Relaxed surfaces of LaMg6Sn2 (P4/mmm)

Miller indices refer to the conventional cell with roughly a = 4.5 Å, c = 11.0 Å. A slab's termination, or an adsorbate's site, needn't be the most stable one. Unless it was free, the lattice is the bulk crystal's, which may come from another functional.

A (112) slab (4 La, 24 Mg and 8 Sn atoms), relaxed in r2SCAN:
36
Lattice="6.4041 0 0 0 12.674 0 0 0 25.3758" pbc="T T F"
Sn 0 6.567 7.529
Mg 1.563 4.261 8.295
Mg 4.841 4.261 8.295
Mg 3.202 1.505 8.442
Mg 0 1.501 8.548
La 3.202 7.672 8.642
Mg 1.641 11.451 8.728
Mg 4.764 11.451 8.728
Sn 0 9.003 9.065
Sn 3.202 4.947 10.595
Mg 1.589 2.586 11.065
Mg 4.815 2.586 11.065
La 0 6.207 11.29
Mg 0 12.546 11.29
Mg 3.202 12.537 11.32
Mg 1.564 9.776 11.476
Mg 4.84 9.776 11.476
Sn 3.202 7.434 12.004
Sn 0 3.352 13.372
Mg 1.638 1.01 13.9
Mg 4.766 1.01 13.9
La 3.202 4.579 14.086
Mg 0 10.923 14.056
Mg 3.202 10.914 14.085
Mg 1.613 8.2 14.311
Mg 4.791 8.2 14.311
Sn 0 5.839 14.781
Sn 3.202 1.783 16.31
Mg 1.562 12.009 16.648
Mg 4.843 12.009 16.648
La 0 3.114 16.734
Mg 3.202 9.285 16.828
Mg 0 9.281 16.934
Mg 1.639 6.525 17.08
Mg 4.765 6.525 17.08
Sn 3.202 4.219 17.847

A (113) slab (10 La, 60 Mg and 20 Sn atoms), relaxed in r2SCAN:
90
Lattice="12.8082 0 0 3.202 14.5566 0 0 0 27.6691" pbc="T T F"
La 12.805 0.191 8.206
Sn 3.115 1.067 8.639
Sn 9.69 1.068 8.638
Mg 4.783 3.526 8.72
Mg 8.028 3.528 8.711
Mg 11.26 3.547 8.749
Mg 1.547 3.547 8.756
Mg 6.406 6.242 8.91
Mg 12.808 6.293 8.947
Sn 3.215 11.526 8.861
Mg 3.2 6.277 9.012
Mg 9.609 6.266 9.023
Sn 9.588 11.453 8.964
Mg 14.461 9.057 9.25
Mg 4.756 9.044 9.251
Mg 8.044 9.032 9.295
Mg 11.16 9.048 9.291
La 12.767 12.49 10.247
La 6.444 12.486 10.251
Mg 4.799 1.311 11.028
Mg 8.009 1.309 11.023
Sn 3.195 13.373 11.147
Sn 9.611 13.397 11.082
Mg 1.612 1.351 11.177
Mg 11.192 1.35 11.175
Mg 3.204 4.137 11.427
Mg 6.404 4.109 11.419
Mg 9.605 4.137 11.421
Mg 12.808 4.134 11.504
Sn 6.371 9.277 11.646
Sn 12.838 9.293 11.635
Mg 1.619 6.882 11.684
Mg 4.789 6.86 11.677
Mg 7.996 6.859 11.68
Mg 11.213 6.881 11.687
La 9.599 10.326 12.631
La 3.207 10.327 12.653
Mg 8.025 13.797 13.501
Mg 11.19 13.795 13.504
Sn 6.413 11.397 13.561
Sn 12.798 11.383 13.574
Mg 4.785 13.796 13.556
Mg 14.423 13.795 13.561
Mg 3.202 1.996 13.835
Mg 6.404 1.993 13.778
Mg 9.606 1.996 13.835
Mg 12.808 1.998 13.891
Mg 4.821 4.752 14.113
Mg 7.992 4.753 14.108
Sn 3.193 7.15 14.108
Sn 9.616 7.165 14.095
Mg 1.582 4.751 14.169
Mg 11.224 4.753 14.165
La 6.399 8.221 15.016
La 12.815 8.221 15.038
Sn 3.235 9.271 16.023
Sn 9.577 9.254 16.034
Mg 4.817 11.688 15.992
Mg 7.987 11.665 15.985
Mg 11.201 11.667 15.982
Mg 14.419 11.689 15.989
Mg 6.402 14.411 16.242
Mg 9.607 14.413 16.166
Mg 12.809 14.41 16.248
Mg 3.202 14.439 16.25
Mg 4.792 2.64 16.492
Mg 8.02 2.641 16.494
Sn 6.411 5.175 16.522
Mg 1.605 2.681 16.641
Mg 11.203 2.682 16.646
Sn 12.803 5.151 16.587
La 3.162 6.062 17.418
La 9.648 6.058 17.422
Mg 4.851 9.504 18.418
Mg 7.953 9.491 18.419
Mg 11.254 9.5 18.378
Mg 14.37 9.515 18.374
Mg 12.806 12.281 18.646
Sn 12.827 7.095 18.705
Mg 6.406 12.271 18.658
Mg 9.607 12.255 18.722
Sn 6.391 7.022 18.808
Mg 3.2 12.306 18.759
Mg 4.857 0.444 18.913
Mg 7.952 0.444 18.92
Mg 1.621 0.465 18.949
Mg 11.184 0.463 18.959
Sn 3.289 2.924 19.03
Sn 9.522 2.923 19.031
La 6.407 3.8 19.463

A (102) slab (6 La, 36 Mg and 12 Sn atoms), relaxed in r2SCAN:
54
Lattice="9.0568 0 0 0 14.2001 0 0 0 26.1033" pbc="T T F"
Mg 2.264 2.492 8.032
Mg 2.264 13.642 8.17
Mg 6.793 13.555 8.303
Sn 6.793 10.725 8.671
Sn 2.264 10.782 8.669
Mg 0.038 4.382 9.306
Mg 4.491 4.382 9.306
Mg 4.569 1.225 9.534
Mg 9.016 1.225 9.534
La 0.01 8.508 9.765
La 4.519 8.508 9.765
Mg 0.006 12.178 9.85
Mg 4.522 12.178 9.85
Sn 6.793 5.918 9.964
Sn 2.264 5.954 10.084
Mg 2.264 3.139 11.042
Mg 6.793 3.119 10.958
Mg 2.264 14.079 11.303
Mg 6.793 14.081 11.331
Mg 2.264 10.864 11.609
Mg 6.793 10.858 11.617
Sn 6.793 7.918 12.164
Sn 2.264 7.96 12.228
Mg 0.005 1.656 12.717
Mg 4.524 1.656 12.717
La 0 5.536 13.052
La 4.528 5.536 13.052
Mg 0 12.636 13.052
Mg 4.528 12.636 13.052
Mg 4.533 9.415 13.386
Mg 9.052 9.415 13.386
Sn 6.793 3.111 13.876
Sn 2.264 3.153 13.939
Mg 2.264 0.213 14.486
Mg 6.793 0.207 14.494
Mg 2.264 11.19 14.772
Mg 6.793 11.192 14.8
Mg 6.793 7.932 15.062
Mg 2.264 7.952 15.146
Sn 6.793 5.117 16.019
Sn 2.264 5.153 16.14
La 4.538 2.563 16.338
La 9.047 2.563 16.338
Mg 4.535 13.093 16.254
Mg 9.051 13.093 16.254
Mg 0.041 9.846 16.569
Mg 4.488 9.846 16.569
Mg 4.566 6.689 16.798
Mg 9.019 6.689 16.798
Sn 2.264 0.346 17.432
Sn 6.793 0.289 17.434
Mg 2.264 11.716 17.8
Mg 6.793 11.629 17.934
Mg 6.793 8.579 18.071

A (103) slab (8 La, 48 Mg and 16 Sn atoms), relaxed in r2SCAN:
72
Lattice="9.0568 0 0 0 17.4406 0 0 0 26.999" pbc="T T F"
Mg 0 3.537 7.996
Mg 0 6.656 8.33
Mg 4.528 6.616 8.578
Sn 2.267 13.061 8.914
Sn 6.79 13.061 8.914
Mg 2.264 15.987 8.851
Mg 6.792 15.987 8.851
Mg 2.235 1.712 9.092
Mg 6.822 1.712 9.092
Sn 2.246 8.072 9.239
Sn 6.811 8.072 9.239
Mg 2.181 5.005 9.562
Mg 6.876 5.005 9.562
La 0 10.608 9.584
La 4.528 10.593 9.588
Mg 0 14.205 10.285
Mg 4.528 14.202 10.292
Mg 4.528 0.016 10.456
Mg 0 17.416 10.507
Mg 4.528 3.225 10.75
Mg 0 3.096 11.028
Sn 2.26 9.457 11.825
Sn 6.797 9.457 11.825
Mg 2.272 12.437 11.8
Mg 6.785 12.437 11.8
Mg 2.268 15.609 12
Mg 6.788 15.609 12
La 0 6.867 12.091
La 4.528 6.856 12.11
Mg 2.321 1.344 12.31
Mg 6.736 1.344 12.31
Sn 2.288 4.237 12.35
Sn 6.769 4.237 12.35
Mg 0 10.647 13.292
Mg 4.528 10.597 13.303
Mg 0 13.835 13.494
Mg 4.528 13.795 13.505
Mg 0 17.034 13.696
Mg 4.528 16.984 13.707
Sn 2.24 5.952 14.649
Sn 6.816 5.952 14.649
Mg 2.208 8.846 14.689
Mg 6.849 8.846 14.689
La 0 3.334 14.889
La 4.528 3.323 14.908
Mg 2.26 12.021 14.999
Mg 6.797 12.021 14.999
Sn 2.268 0.733 15.174
Sn 6.788 0.733 15.174
Mg 2.256 15.193 15.199
Mg 6.8 15.193 15.199
Mg 4.528 7.094 15.971
Mg 0 6.965 16.248
Mg 0 10.174 16.543
Mg 4.528 10.215 16.492
Mg 0 13.428 16.707
Mg 4.528 13.425 16.714
Mg 2.348 5.185 17.437
Mg 6.709 5.185 17.437
La 0 17.038 17.411
La 4.528 17.023 17.415
Sn 2.283 2.118 17.76
Sn 6.774 2.118 17.76
Mg 2.293 8.477 17.907
Mg 6.763 8.477 17.907
Mg 2.264 11.644 18.148
Mg 6.793 11.644 18.148
Sn 2.262 14.569 18.085
Sn 6.795 14.569 18.085
Mg 0 3.574 18.421
Mg 4.528 3.533 18.669
Mg 4.528 6.653 19.003
